Relaxed point defects in Ba2Nb2O7 (C2/m)

Each is one defect in a periodic cell, named by the atoms that it adds and removes. Nearby atoms may have rearranged, and its site needn't be the most stable one. Unless it was free, the lattice is the bulk crystal's, which may come from another functional.

One O vacancy (Ba10Nb10O34, charge +2), loosely relaxed in r2SCAN:
54
Lattice="0 10.4999 0 9.0974 0 -5.3196 -1.8056 5.2499 -10.6977" pbc="T T T"
Nb 4.576 10.503 -13.718
O 2.691 10.504 -13.13
Nb 3.855 5.254 -12.63
O 1.906 5.253 -12.228
O 5.62 10.502 -12.203
O 4.426 6.818 -11.843
O 4.426 14.19 -11.842
Ba 2.198 7.791 -10.686
Ba 6.276 8.396 -10.723
Ba 6.276 12.608 -10.724
Ba 2.196 13.214 -10.687
O -0.038 6.813 -9.538
O -0.038 14.188 -9.533
O 7.916 3.738 -9.422
O 7.917 6.773 -9.414
O 4.038 12.042 -9.351
O 4.038 8.961 -9.35
O 2.482 5.253 -9.15
O -1.228 10.501 -9.174
O 6.822 10.504 -9.132
Nb 0.533 5.252 -8.745
Nb 7.527 5.253 -8.449
Nb 3.643 10.502 -8.403
O 1.701 10.501 -8.248
O 5.572 5.251 -8.123
Nb -0.183 10.5 -7.659
Nb 3.741 5.251 -7.612
Nb 7.76 10.5 -7.552
O 0.464 5.255 -6.91
O 8.467 5.25 -6.869
O 4.468 10.502 -6.762
O -0.512 8.987 -6.656
O 7.375 1.517 -6.58
O 3.414 3.77 -6.613
O 3.416 6.728 -6.607
O 7.375 8.98 -6.586
O -0.512 12.009 -6.65
Ba 5.128 2.115 -5.343
Ba 1.069 3.139 -5.337
Ba 9.017 3.146 -5.279
Ba 1.071 7.365 -5.334
Ba 9.017 7.358 -5.278
Ba 5.128 8.387 -5.345
O 2.782 1.482 -4.069
O 2.782 9.025 -4.07
O 6.709 3.745 -4.031
O 6.711 6.767 -4.023
O 1.729 5.251 -3.915
O 5.735 10.501 -3.767
Nb 2.451 10.503 -3.069
O 0.619 10.504 -2.562
Nb 2.555 5.252 -2.276
O 2.16 3.712 -1.328
O 2.16 6.792 -1.327

One Ba vacancy (Ba9Nb10O35, charge -2), loosely relaxed in r2SCAN:
54
Lattice="0 10.4999 0 9.0974 0 -5.3196 -1.8056 5.2499 -10.6977" pbc="T T T"
Nb 4.62 10.652 -13.751
O 6.725 5.218 -13.186
Nb 4.814 5.145 -12.874
O 1.582 5.147 -12.245
O 0.818 8.998 -12.221
O 5.531 10.639 -12.134
O 4.363 6.626 -11.874
O 4.493 14.097 -11.911
O 0.477 12.046 -11.825
Ba 6.084 8.373 -10.89
Ba 2.012 7.307 -10.675
Ba 2.192 13.595 -10.649
Ba 6.239 12.596 -10.54
O 7.79 6.777 -9.63
O 3.81 8.932 -9.497
O 7.938 3.766 -9.447
O 3.899 11.999 -9.399
O -0.12 14.248 -9.447
O 6.74 10.321 -9.238
O 2.859 5.167 -9.134
O 0.001 6.755 -9.142
O -1.434 10.73 -8.928
Nb 7.582 5.316 -8.498
Nb 3.491 10.447 -8.479
Nb -0.461 5.197 -8.338
O 1.583 10.502 -8.113
O 5.703 5.253 -7.913
Nb 7.759 10.442 -7.697
Nb 3.795 5.198 -7.549
Nb -0.296 10.566 -7.527
O 8.714 5.479 -7.093
O 7.291 1.499 -6.894
O 4.427 10.413 -6.894
O 0.556 5.076 -6.796
O 3.391 6.749 -6.625
O -0.648 9.016 -6.58
O 7.419 8.993 -6.589
O 3.48 3.682 -6.531
O -0.501 12.026 -6.394
Ba 1.052 7.347 -5.485
Ba 5.283 2.057 -5.36
Ba 5.106 8.342 -5.385
Ba 1.206 3.125 -5.139
O 2.932 1.377 -4.163
O 6.826 6.809 -4.201
O 2.805 8.847 -4.121
O 1.76 5.39 -3.897
O 6.481 3.756 -3.829
O 5.712 10.394 -3.789
Nb 2.483 10.396 -3.162
O 0.571 10.467 -2.855
O 4.552 5.772 -2.676
Nb 2.684 5.4 -2.286
Ba 0.004 7.34 -0.007

One Ba vacancy (Ba9Nb10O35, charge -1, atomic moments summing to 0.8 μB), loosely relaxed in r2SCAN:
54
Lattice="0 10.4999 0 9.0974 0 -5.3196 -1.8056 5.2499 -10.6977" pbc="T T T"
O 4.757 8.935 -14.533
O 7.124 10.807 -14.002
Nb 4.853 10.621 -13.897
O 3.048 10.913 -13.203
O 6.712 5.283 -13.129
Nb 4.798 5.134 -12.86
O 1.59 5.156 -12.295
O 5.885 10.719 -12.19
O 4.536 14.042 -11.941
O 4.321 6.584 -11.821
O 0.59 11.815 -11.645
Ba 6.02 8.311 -10.814
Ba 1.953 7.24 -10.662
Ba 2.18 13.637 -10.696
Ba 6.203 12.647 -10.316
O 3.654 8.989 -9.552
O 7.958 3.872 -9.496
O 7.797 6.869 -9.536
O -0.17 14.377 -9.542
O 3.784 11.992 -9.395
O 6.736 10.227 -9.261
O 2.965 5.121 -9.156
O 0.085 6.841 -8.849
Nb 7.611 5.36 -8.461
Nb 3.231 10.466 -8.519
Nb -0.476 5.204 -8.269
O 1.263 10.561 -8.241
O 5.755 5.228 -7.837
Nb 7.79 10.467 -7.767
Nb 3.833 5.185 -7.535
Nb -0.51 10.626 -7.433
O 7.218 1.589 -7.164
O 4.154 10.4 -6.939
O 0.514 4.934 -6.738
O 3.378 6.768 -6.693
O 3.483 3.694 -6.489
O 7.47 9.133 -6.513
O -0.673 9.112 -6.439
O -0.515 12.059 -6.301
Ba 1.054 7.305 -5.536
Ba 5.075 8.393 -5.468
Ba 5.294 2.023 -5.434
Ba 1.277 3.16 -4.967
O 6.719 6.624 -4.559
O 2.992 1.292 -4.289
O 2.808 8.772 -4.103
O 2.013 5.513 -3.867
O 5.738 10.392 -3.802
Nb 2.511 10.373 -3.224
O 0.595 10.523 -2.935
Nb 2.913 5.343 -2.264
O -0.266 5.465 -1.802
O 2.714 3.608 -1.749
Ba 0.027 7.348 -0.07

One interstitial O atom (Ba10Nb10O36, charge -2), loosely relaxed in r2SCAN:
56
Lattice="0 10.4999 0 9.0974 0 -5.3196 -1.8056 5.2499 -10.6977" pbc="T T T"
Nb 4.736 10.505 -13.745
O 6.92 5.309 -13.625
Nb 5.048 5.342 -13.154
O 2.85 10.493 -13.239
O 1.583 5.303 -12.317
O 4.632 6.916 -12.271
O 5.732 10.488 -12.184
O 4.607 14.386 -12.056
O 0.583 12.021 -11.877
O 0.61 8.95 -11.837
Ba -1.79 12.584 -10.667
Ba 6.138 12.684 -10.655
Ba 2.216 13.789 -10.722
Ba 2.375 7.218 -10.633
Ba -1.757 8.346 -10.61
Ba 6.058 8.223 -10.462
O 3.73 9.191 -9.508
O -0.114 14.168 -9.507
O -0.025 6.903 -9.438
O 3.8 12.151 -9.43
O 7.839 3.685 -9.299
O 4.488 6.186 -9.269
O 7.76 6.71 -9.134
O 6.727 10.526 -9.11
O -1.345 10.485 -9.033
O 2.01 5.233 -8.821
Nb -0.104 5.278 -8.526
Nb 3.397 10.639 -8.439
Nb 7.453 5.128 -8.185
O 1.508 10.586 -7.924
Nb 3.707 5.393 -7.726
Nb 7.787 10.528 -7.61
Nb -0.383 10.489 -7.446
O 5.752 4.859 -7.326
O 3.302 3.707 -6.861
O 4.449 10.56 -6.925
O 8.701 5.163 -6.806
O 0.209 5.298 -6.684
O 7.464 1.54 -6.604
O 7.473 8.996 -6.617
O 3.336 6.757 -6.517
O -0.662 12.036 -6.476
O -0.639 8.974 -6.418
Ba 5.116 2.333 -5.575
Ba 1.109 3.219 -5.397
Ba 5.118 8.421 -5.418
Ba 1.003 7.277 -5.177
O 2.867 1.576 -4.21
O 2.818 9.01 -4.161
O 6.821 3.767 -4.1
O 6.801 6.814 -4.023
O 5.808 10.541 -3.991
O 1.848 5.19 -3.744
Nb 2.48 10.566 -3.221
O 0.569 10.561 -2.836
Nb 2.75 5.214 -2.134

One interstitial Ba atom (Ba11Nb10O35, charge +2), loosely relaxed in r2SCAN:
56
Lattice="0 10.4999 0 9.0974 0 -5.3196 -1.8056 5.2499 -10.6977" pbc="T T T"
O 5.009 8.829 -14.577
Nb 4.523 10.495 -13.929
O 6.829 5.364 -13.124
Nb 4.918 5.244 -12.784
O 5.395 10.688 -12.319
O 1.696 5.284 -12.193
O 4.492 14.086 -12.088
O 0.531 8.972 -11.983
O 0.513 11.998 -11.93
O 4.545 6.638 -11.625
Ba 6.328 8.484 -11.421
Ba 6.242 12.586 -10.717
Ba 2.206 13.634 -10.652
Ba 2.197 7.384 -10.626
O 4.012 9.177 -9.62
O 7.957 3.644 -9.515
O 7.741 6.799 -9.453
O -0.11 6.77 -9.445
O -0.131 14.235 -9.42
O 4.087 12.245 -9.264
O -1.264 10.522 -9.187
O 2.846 5.211 -9.101
O 6.83 10.296 -9.119
Nb 7.663 5.161 -8.525
Nb 3.621 10.635 -8.516
Nb -0.406 5.263 -8.419
O 1.716 10.725 -8.283
O 5.735 5.167 -8.056
Ba 5.702 7.93 -8.076
Nb -0.139 10.572 -7.732
Nb 3.822 5.149 -7.549
Nb 7.742 10.632 -7.529
O 8.532 5.231 -6.905
O 0.693 5.261 -6.931
O 4.518 10.269 -6.926
O -0.353 8.993 -6.786
O 7.269 1.712 -6.728
O 3.677 6.792 -6.646
O -0.564 11.992 -6.642
O 3.445 3.7 -6.491
O 7.34 9.148 -6.459
Ba 1.134 3.104 -5.378
Ba 1.133 7.335 -5.372
Ba 5.101 2.066 -5.308
Ba 4.99 8.473 -4.724
O 6.751 6.619 -4.396
O 2.81 1.489 -4.076
O 2.617 8.982 -3.914
O 5.824 0.154 -3.687
O 1.4 5.263 -3.745
O 4.402 5.348 -2.964
Nb 2.406 10.569 -2.977
O 0.548 10.72 -2.44
Nb 2.561 5.255 -2.287
Ba 0.008 3.143 -0.034
Ba 0.018 7.379 -0.04

One interstitial Ba atom (Ba11Nb10O35, charge +1, atomic moments summing to 0.8 μB), loosely relaxed in r2SCAN:
56
Lattice="0 10.4999 0 9.0974 0 -5.3196 -1.8056 5.2499 -10.6977" pbc="T T T"
O 5.009 8.833 -14.563
Nb 4.514 10.491 -13.896
O 6.82 5.349 -13.159
Nb 4.911 5.251 -12.801
O 5.386 10.675 -12.287
O 1.691 5.287 -12.195
O 4.484 14.096 -12.095
O 0.528 8.965 -11.951
O 0.522 11.999 -11.902
O 4.548 6.657 -11.655
Ba 6.373 8.471 -11.39
Ba 6.252 12.616 -10.7
Ba 2.207 7.371 -10.611
Ba 2.222 13.651 -10.639
O 7.938 3.707 -9.642
O 4.025 9.157 -9.638
O -0.131 6.771 -9.471
O 7.759 6.867 -9.522
O -0.134 14.227 -9.445
O 4.085 12.23 -9.268
O -1.257 10.512 -9.185
O 2.848 5.229 -9.137
O 6.827 10.295 -9.127
Nb 7.692 5.198 -8.53
Nb 3.647 10.61 -8.525
Nb -0.413 5.258 -8.448
O 1.737 10.714 -8.306
O 5.751 5.143 -8.067
Ba 5.706 7.84 -8.074
Nb -0.117 10.571 -7.742
Nb 3.825 5.149 -7.56
Nb 7.716 10.604 -7.523
O 0.682 5.256 -6.964
O 8.547 5.257 -6.874
O 4.529 10.268 -6.925
O -0.311 8.994 -6.792
O 7.259 1.702 -6.743
O -0.555 11.986 -6.654
O 3.71 6.819 -6.584
O 3.446 3.725 -6.408
O 7.327 9.142 -6.424
Ba 1.128 3.124 -5.38
Ba 9.073 3.158 -5.375
Ba 1.153 7.298 -5.381
Ba 5.088 2.091 -5.325
Ba 4.968 8.457 -4.734
O 6.752 6.629 -4.338
O 2.789 1.485 -4.069
O 2.594 8.986 -3.903
O 5.812 0.158 -3.7
O 1.397 5.26 -3.718
Nb 2.385 10.571 -2.966
O 4.392 5.335 -2.927
O 0.527 10.706 -2.415
Nb 2.547 5.25 -2.257
Ba -0.002 7.367 -0.044

O in place of one Ba atom (Ba9Nb10O36, charge -2), loosely relaxed in r2SCAN:
55
Lattice="0 10.4999 0 9.0974 0 -5.3196 -1.8056 5.2499 -10.6977" pbc="T T T"
O 7.421 10.765 -14.235
O 4.7 8.564 -13.87
Nb 5.088 10.659 -13.928
O 6.748 5.217 -13.179
Nb 4.84 5.094 -12.843
O 1.514 5.139 -12.217
O 5.672 10.776 -12.176
O 0.762 11.9 -11.902
O 4.538 14.023 -11.917
O 4.345 6.476 -11.732
Ba 5.978 8.399 -11.008
Ba 1.988 7.297 -10.685
Ba 2.234 13.618 -10.635
Ba 6.219 12.583 -10.399
O 7.686 6.806 -9.739
O 7.911 3.826 -9.482
O 3.734 8.982 -9.519
O -0.101 14.219 -9.44
O 6.745 10.217 -9.278
O 3.861 12.005 -9.314
O 2.764 5.164 -9.078
O -0.016 6.742 -9.137
Nb 7.475 5.377 -8.571
Nb 3.374 10.447 -8.448
Nb -0.443 5.175 -8.33
O 1.428 10.545 -8.2
O 5.614 5.27 -7.949
Nb 7.715 10.408 -7.722
Nb 3.723 5.216 -7.509
Nb -0.417 10.618 -7.545
O 8.63 5.58 -7.199
O 7.148 1.486 -7.019
O 4.279 10.363 -6.85
O 0.572 5.077 -6.781
O 3.349 6.795 -6.621
O 7.406 8.989 -6.569
O -0.684 9.074 -6.593
O 3.47 3.707 -6.459
O -0.531 12.058 -6.396
Ba 1.01 7.363 -5.471
Ba 5.272 2.054 -5.293
Ba 5.102 8.308 -5.317
Ba 1.206 3.159 -5.068
O 7.144 3.83 -4.462
O 7.018 6.952 -4.252
O 2.893 1.332 -4.182
O 2.772 8.799 -4.068
O 1.975 5.437 -3.961
O 5.688 10.377 -3.731
Nb 2.45 10.374 -3.151
O 4.929 5.717 -3.027
O 0.538 10.459 -2.838
Nb 3.087 5.389 -2.48
O 2.963 3.709 -1.786
Ba 0.159 7.355 -0.174

O in place of one Ba atom (Ba9Nb10O36, charge -1, atomic moments summing to 0.8 μB), loosely relaxed in r2SCAN:
55
Lattice="0 10.4999 0 9.0974 0 -5.3196 -1.8056 5.2499 -10.6977" pbc="T T T"
O 5.493 12.689 -14.497
O 7.301 10.653 -14.292
O 4.811 8.67 -14.17
Nb 5.23 10.986 -13.91
O 6.715 5.259 -13.209
Nb 4.815 5.1 -12.847
O 1.584 5.092 -12.218
O 5.504 10.817 -12.115
O 4.365 6.593 -11.866
O 0.913 11.834 -11.941
O 4.542 14.115 -11.773
Ba 5.998 8.385 -10.858
Ba 1.949 7.299 -10.747
Ba 2.255 13.603 -10.553
Ba 6.228 12.634 -10.328
O 7.78 6.86 -9.523
O 3.721 8.944 -9.511
O -0.129 14.262 -9.489
O 7.968 3.832 -9.398
O 6.805 10.278 -9.251
O -0.075 6.801 -9.158
O 3.886 11.957 -9.228
O 2.686 5.224 -9.083
Nb 7.464 5.353 -8.469
Nb -0.483 5.213 -8.368
Nb 3.328 10.39 -8.432
O 1.359 10.507 -8.282
O 5.554 5.195 -8.094
Nb 7.747 10.321 -7.664
Nb -0.463 10.576 -7.601
Nb 3.691 5.199 -7.542
O 7.226 1.366 -6.854
O 8.361 5.452 -6.896
O 0.518 5.096 -6.809
O 4.168 10.252 -6.8
O 3.381 6.748 -6.59
O 7.356 8.844 -6.61
O -0.72 9.08 -6.594
O 3.432 3.667 -6.518
O -0.58 12.018 -6.477
Ba 1.01 7.346 -5.49
Ba 5.137 1.892 -5.378
Ba 5.139 8.226 -5.255
Ba 1.192 3.158 -5.107
O 6.847 4.095 -4.625
O 2.783 1.226 -4.204
O 2.803 8.673 -4.019
O 1.939 5.426 -3.928
O 5.616 10.336 -3.717
O 5.045 5.882 -3.388
Nb 2.476 10.261 -3.125
O 0.579 10.241 -2.694
Nb 3.257 5.45 -2.631
O 3.358 3.747 -2.01
Ba 0.268 7.394 -0.299

O in place of one Ba atom (Ba9Nb10O36, charge -3, atomic moments summing to 0.9 μB), loosely relaxed in r2SCAN:
55
Lattice="0 10.4999 0 9.0974 0 -5.3196 -1.8056 5.2499 -10.6977" pbc="T T T"
O 7.357 10.793 -14.206
Nb 5.227 10.681 -14.007
O 4.782 8.505 -13.859
O 6.75 5.219 -13.184
Nb 4.839 5.102 -12.846
O 1.52 5.14 -12.207
O 5.646 10.741 -12.145
O 0.793 11.903 -11.925
O 4.536 14.046 -11.902
O 4.341 6.472 -11.725
Ba 5.963 8.427 -11.06
Ba 2.004 7.325 -10.687
Ba 2.244 13.588 -10.635
Ba 6.208 12.537 -10.453
O 7.689 6.829 -9.694
O 7.876 3.841 -9.504
O 3.737 8.965 -9.488
O -0.109 14.213 -9.449
O 6.765 10.2 -9.277
O 3.877 12.03 -9.281
O -0.037 6.728 -9.197
O 2.727 5.163 -9.086
Nb 7.436 5.375 -8.567
Nb -0.445 5.178 -8.35
Nb 3.374 10.451 -8.432
O 1.438 10.563 -8.217
O 5.566 5.281 -7.977
Nb 7.711 10.394 -7.71
Nb 3.683 5.218 -7.514
Nb -0.418 10.615 -7.512
O 8.545 5.528 -7.151
O 7.132 1.464 -6.998
O 0.585 5.099 -6.806
O 4.268 10.367 -6.814
O 3.323 6.8 -6.628
O -0.672 9.017 -6.625
O 7.412 8.961 -6.574
O 3.447 3.708 -6.462
O -0.478 12.063 -6.352
Ba 1.003 7.37 -5.445
Ba 5.258 2.065 -5.26
Ba 5.098 8.288 -5.303
Ba 1.197 3.183 -5.054
O 7.114 3.785 -4.501
O 2.871 1.349 -4.161
O 7.041 7.074 -4.203
O 2.766 8.813 -4.064
O 1.982 5.446 -3.966
O 5.664 10.374 -3.722
O 4.947 5.73 -3.094
Nb 2.449 10.382 -3.136
O 0.539 10.457 -2.809
Nb 3.157 5.397 -2.515
O 3.036 3.705 -1.821
Ba 0.176 7.323 -0.178

O in place of one Nb atom (Ba10Nb9O36, charge +1, atomic moments summing to 1.7 μB), loosely relaxed in r2SCAN:
55
Lattice="0 10.4999 0 9.0974 0 -5.3196 -1.8056 5.2499 -10.6977" pbc="T T T"
Ba 7.228 8.333 -15.865
Ba 7.228 12.656 -15.862
O 5.441 5.245 -14.278
Nb 4.543 10.497 -13.721
O 2.653 10.496 -13.18
Nb 4.112 5.247 -12.792
O 2.039 5.251 -12.251
O 5.61 10.495 -12.215
O 4.469 6.787 -11.832
O 0.432 8.963 -11.802
O 0.434 12.04 -11.8
O 4.459 14.201 -11.84
Ba 6.261 8.399 -10.661
Ba 6.257 12.594 -10.666
Ba 2.209 7.424 -10.574
Ba 2.202 13.583 -10.567
O 7.93 3.742 -9.385
O 7.936 6.75 -9.384
O 3.969 8.975 -9.437
O 3.963 12.027 -9.435
O 2.849 5.254 -9.187
O -0.033 6.441 -9.199
O 7.185 10.5 -9.227
O -0.059 14.587 -9.226
O -1.22 10.492 -9.144
O -0.116 5.256 -8.467
Nb 3.566 10.499 -8.472
Nb 7.616 5.247 -8.359
O 1.654 10.49 -8.117
O 5.705 5.248 -7.928
Nb 3.796 5.251 -7.586
Nb -0.227 10.496 -7.596
Nb 8.067 10.496 -7.609
O 0.695 5.235 -7.314
O 4.538 10.498 -6.921
O 8.571 5.246 -6.767
O 7.554 1.51 -6.674
O 7.558 8.978 -6.679
O 3.379 3.742 -6.608
O 3.386 6.762 -6.609
O -0.549 8.948 -6.639
O -0.549 12.049 -6.647
Ba 5.184 2.085 -5.453
Ba 5.188 8.416 -5.45
Ba 1.093 3.154 -5.328
Ba 1.097 7.339 -5.335
O 2.751 1.538 -4.231
O 2.749 8.964 -4.236
O 6.702 3.747 -4.045
O 6.702 6.751 -4.038
O 4.976 10.502 -3.832
O 1.627 5.25 -3.71
Nb 2.775 10.5 -3.227
O 0.938 10.502 -2.5
Nb 2.549 5.251 -2.099

O in place of one Nb atom (Ba10Nb9O36, charge -3), loosely relaxed in r2SCAN:
55
Lattice="0 10.4999 0 9.0974 0 -5.3196 -1.8056 5.2499 -10.6977" pbc="T T T"
Ba 7.283 8.507 -15.968
Ba 7.284 12.557 -15.866
O 4.937 12.145 -14.639
O 6.739 14.866 -14.235
O 7.09 10.47 -14.138
Nb 4.885 10.477 -13.781
Nb 5.184 4.993 -13.188
O 5.501 6.545 -12.29
O 1.522 5.462 -12.219
O 5.337 10.349 -11.986
O 4.655 14.194 -11.967
O 0.585 11.879 -11.856
Ba 2.287 13.768 -10.811
Ba 6.24 12.478 -10.689
Ba 6.012 8.306 -10.403
Ba 1.825 7.384 -10.257
O -0.088 14.44 -9.65
O 3.807 12.059 -9.451
O 7.839 3.687 -9.402
O 3.055 5.298 -9.366
O 7.862 6.715 -9.391
O 3.624 9.052 -9.389
O 6.745 10.506 -9.003
O 0.122 8.774 -8.922
O -0.759 4.611 -8.648
Nb 7.407 5.21 -8.374
Nb 3.392 10.604 -8.37
O 5.584 5.275 -7.968
O 1.597 10.752 -7.754
Nb -0.425 10.191 -7.65
Nb 3.261 5.253 -7.492
Nb 7.733 10.453 -7.455
O 1.398 5.303 -7.064
O 4.515 10.516 -6.882
O 8.389 5.242 -6.77
O -0.672 11.944 -6.839
O 3.478 3.573 -6.657
O 3.514 6.904 -6.594
O 7.407 8.867 -6.563
O 7.435 1.431 -6.384
O -0.763 9.103 -6.196
Ba 0.996 3.132 -5.672
Ba 1.065 7.289 -5.416
Ba 5.05 2.114 -5.293
Ba 5.078 8.379 -5.313
O 2.651 1.509 -4.221
O 6.723 3.684 -4.133
O 2.761 8.962 -3.983
O 1.793 5.245 -3.842
O 5.615 10.491 -3.71
Nb 2.398 10.558 -3.11
O 4.661 5.223 -2.757
O 0.516 10.495 -2.621
Nb 2.788 5.182 -2.284
O 2.363 3.607 -1.392

O in place of one Nb atom (Ba10Nb9O36, charge +2, atomic moments summing to 2.5 μB), loosely relaxed in r2SCAN:
55
Lattice="0 10.4999 0 9.0974 0 -5.3196 -1.8056 5.2499 -10.6977" pbc="T T T"
Ba 7.215 8.371 -15.834
Ba 7.218 12.634 -15.827
O 6.075 5.218 -13.891
Nb 4.473 10.502 -13.7
O 2.578 10.503 -13.183
Nb 4.417 5.232 -12.852
O 2.13 5.248 -12.449
O 5.509 10.501 -12.177
O 4.564 6.773 -11.874
O 4.538 14.184 -11.882
O 0.408 8.947 -11.797
O 0.404 12.051 -11.791
Ba 2.264 7.448 -10.664
Ba 2.256 13.544 -10.65
Ba 6.267 8.442 -10.598
Ba 6.268 12.557 -10.595
O 7.922 3.759 -9.378
O 3.945 8.975 -9.405
O 3.947 12.026 -9.396
O 0.004 14.604 -9.356
O 2.959 5.25 -9.347
O 0.015 6.428 -9.329
O 7.93 6.773 -9.35
O -1.233 10.499 -9.108
O 7.129 10.497 -9.105
O -0.024 5.257 -8.612
Nb 3.548 10.498 -8.432
Nb 7.632 5.258 -8.338
O 1.643 10.499 -8.084
O 5.723 5.261 -7.857
Nb 3.788 5.254 -7.683
Nb -0.235 10.501 -7.566
O 0.771 5.241 -7.473
Nb 7.998 10.496 -7.484
O 4.513 10.495 -6.866
O 8.627 5.247 -6.767
O 3.333 3.746 -6.714
O 3.327 6.762 -6.72
O -0.58 8.96 -6.603
O -0.579 12.045 -6.61
O 7.479 1.502 -6.543
O 7.477 8.996 -6.537
Ba 5.076 2.174 -5.499
Ba 5.076 8.32 -5.5
Ba 1.064 3.202 -5.394
Ba 1.058 7.294 -5.4
O 2.671 1.489 -4.299
O 2.674 8.985 -4.287
O 6.632 3.735 -4.013
O 6.638 6.766 -4.015
O 1.578 5.25 -3.719
O 4.986 10.494 -3.697
Nb 2.622 10.491 -3.259
O 0.88 10.492 -2.408
Nb 2.473 5.251 -2.089

Nb in place of one O atom (Ba10Nb11O34, charge +1), loosely relaxed in r2SCAN:
55
Lattice="0 10.4999 0 9.0974 0 -5.3196 -1.8056 5.2499 -10.6977" pbc="T T T"
Ba 7.216 12.504 -15.912
Ba 7.168 8.271 -15.78
O 6.653 5.886 -13.834
Nb 4.489 10.426 -13.728
Nb 4.909 5.38 -13.101
O 2.651 10.268 -13.052
O 5.646 10.333 -12.298
O 1.304 5.26 -12.137
O 4.745 14.351 -12.071
O 4.537 6.854 -12.04
O 0.268 9.059 -11.668
Ba 2.26 7.488 -11.165
Ba 6.383 12.547 -11.002
Ba 6.199 8.326 -10.695
Ba 2.229 13.726 -10.646
O 4.194 12.155 -9.706
O 3.889 8.937 -9.567
O 7.687 3.753 -9.391
O -0.114 14.149 -9.415
O 7.804 6.783 -9.288
O 2.623 5.518 -9.162
O 6.363 10.45 -9.061
O -0.984 10.431 -9.047
Nb 3.939 10.605 -8.71
O 1.993 10.946 -8.463
Nb -0.661 5.088 -8.393
Nb 7.393 5.246 -8.326
O 5.531 5.575 -7.877
Nb 1.37 6.666 -7.923
Nb 0.316 10.341 -7.748
Nb 7.551 10.489 -7.579
Nb 3.622 5.324 -7.463
O 0.565 8.519 -7.215
O 4.54 10.543 -6.952
O 8.402 5.168 -6.779
O 3.224 3.711 -6.681
O 0.464 5.382 -6.723
O 7.332 1.499 -6.559
O 7.369 8.987 -6.529
O 3.05 6.791 -6.317
O -0.212 11.39 -6.325
Ba 4.934 2.105 -5.375
Ba 5.001 8.431 -5.373
Ba 0.967 3.17 -5.305
Ba 1.082 7.45 -4.671
O 6.615 3.751 -4.156
O 2.802 9.265 -4.137
O 6.606 6.747 -3.956
O 2.708 1.784 -3.815
O 5.538 10.546 -3.815
O 1.665 5.126 -3.685
Nb 2.258 10.651 -3.062
O 0.302 10.46 -2.904
Nb 2.538 5.219 -2.067
O 2.21 6.892 -1.336

Nb in place of one O atom (Ba10Nb11O34, charge +3), loosely relaxed in r2SCAN:
55
Lattice="0 10.4999 0 9.0974 0 -5.3196 -1.8056 5.2499 -10.6977" pbc="T T T"
O 5.204 8.999 -14.707
O 5.457 12.331 -14.7
Nb 4.917 10.591 -13.885
Nb 6.738 13.053 -13.346
Nb 5.31 5.221 -12.909
O 1.765 5.15 -12.348
O 5.771 10.76 -12.264
O 5.28 13.833 -12.213
O 0.77 12.009 -12.067
O 0.75 9.028 -12.03
O 4.795 6.425 -11.597
Ba 2.193 7.176 -10.68
Ba 2.233 13.674 -10.721
Ba 6.095 8.438 -10.51
O -0.409 6.426 -9.775
Ba 6.063 12.774 -9.809
O 8.076 3.889 -9.443
O 3.638 9.037 -9.344
O 3.631 12.02 -9.294
O 7.994 6.989 -9.152
O 7.06 10.51 -9.225
O -0.906 13.837 -9.158
O -1.392 10.754 -9.106
O 2.625 5.13 -9.034
Nb -0.926 5.222 -8.465
Nb 7.514 5.334 -8.456
O 5.59 5.096 -8.329
Nb 3.264 10.507 -8.297
O 1.356 10.652 -7.743
Nb 3.778 5.221 -7.59
Nb -0.531 10.594 -7.488
Nb 7.779 10.581 -7.532
O 0.056 5.299 -6.932
O 7.299 1.737 -6.838
O 8.229 5.262 -6.762
O 4.372 10.528 -6.83
O -0.817 9.005 -6.661
O -1.074 12.333 -6.674
O 3.477 6.766 -6.621
O 3.504 3.756 -6.502
O 7.222 9.135 -6.542
Ba 1.049 7.343 -5.483
Ba 1.132 3.22 -5.435
Ba 5.144 2.09 -5.19
Ba 5.061 8.462 -5.248
O 2.694 9.005 -4.168
O 2.71 1.518 -4.064
O 1.821 5.282 -3.842
O 6.137 10.542 -3.747
Nb 2.413 10.476 -3.09
O 4.834 5.406 -2.939
Nb 2.931 5.251 -2.376
O 0.604 10.344 -2.346
Ba 0.144 7.521 -0.857
Ba 0.1 3.188 -0.164

Nb in place of one O atom (Ba10Nb11O34, charge -1, atomic moments summing to 1.5 μB), loosely relaxed in r2SCAN:
55
Lattice="0 10.4999 0 9.0974 0 -5.3196 -1.8056 5.2499 -10.6977" pbc="T T T"
Ba 7.296 8.371 -15.827
Ba 7.295 12.633 -15.816
Nb 4.26 10.502 -13.762
O 6.822 5.203 -13.413
Nb 4.919 5.252 -12.71
O 1.328 5.252 -12.207
O 5.104 10.492 -12.128
O 4.304 6.89 -12.027
O 4.323 14.129 -11.989
O 0.458 8.95 -11.886
O 0.454 12.066 -11.892
Nb 7.512 5.254 -11.439
Ba 6.087 8.427 -10.773
Ba 6.095 12.558 -10.777
Ba 2.201 7.367 -10.657
Ba 2.207 13.632 -10.659
O 7.86 3.891 -9.916
O 7.881 6.628 -9.917
O 3.898 8.951 -9.358
O 3.893 12.028 -9.374
O 3.278 5.256 -9.19
O 0.075 6.957 -9.238
O 0.101 14.012 -9.212
O -1.048 10.501 -9.09
O 6.523 10.5 -9.085
Nb -0.341 5.236 -8.58
Nb 8.069 5.262 -8.514
Nb 3.733 10.495 -8.365
O 6.177 5.269 -7.854
O 1.865 10.487 -7.757
Nb 4.229 5.25 -7.608
Nb -0.083 10.499 -7.519
Nb 7.535 10.496 -7.514
O 4.795 10.503 -6.833
O 3.696 3.757 -6.628
O 3.69 6.73 -6.609
O 7.399 1.563 -6.532
O 7.395 8.923 -6.542
O -0.563 9.023 -6.529
O -0.558 11.973 -6.524
Ba 1.255 3.177 -5.669
Ba 1.26 7.342 -5.661
Ba 5.135 2.015 -5.104
Ba 5.136 8.483 -5.114
O 2.646 1.511 -4.104
O 2.657 9.007 -4.112
O 6.689 3.787 -4.004
O 6.69 6.73 -3.981
O 1.226 5.254 -3.861
O 6.06 10.496 -3.812
Nb 2.216 10.505 -3.106
O 4.1 5.258 -2.885
O 0.3 10.493 -2.771
Nb 2.206 5.256 -2.178
O -0.005 5.256 -1.545
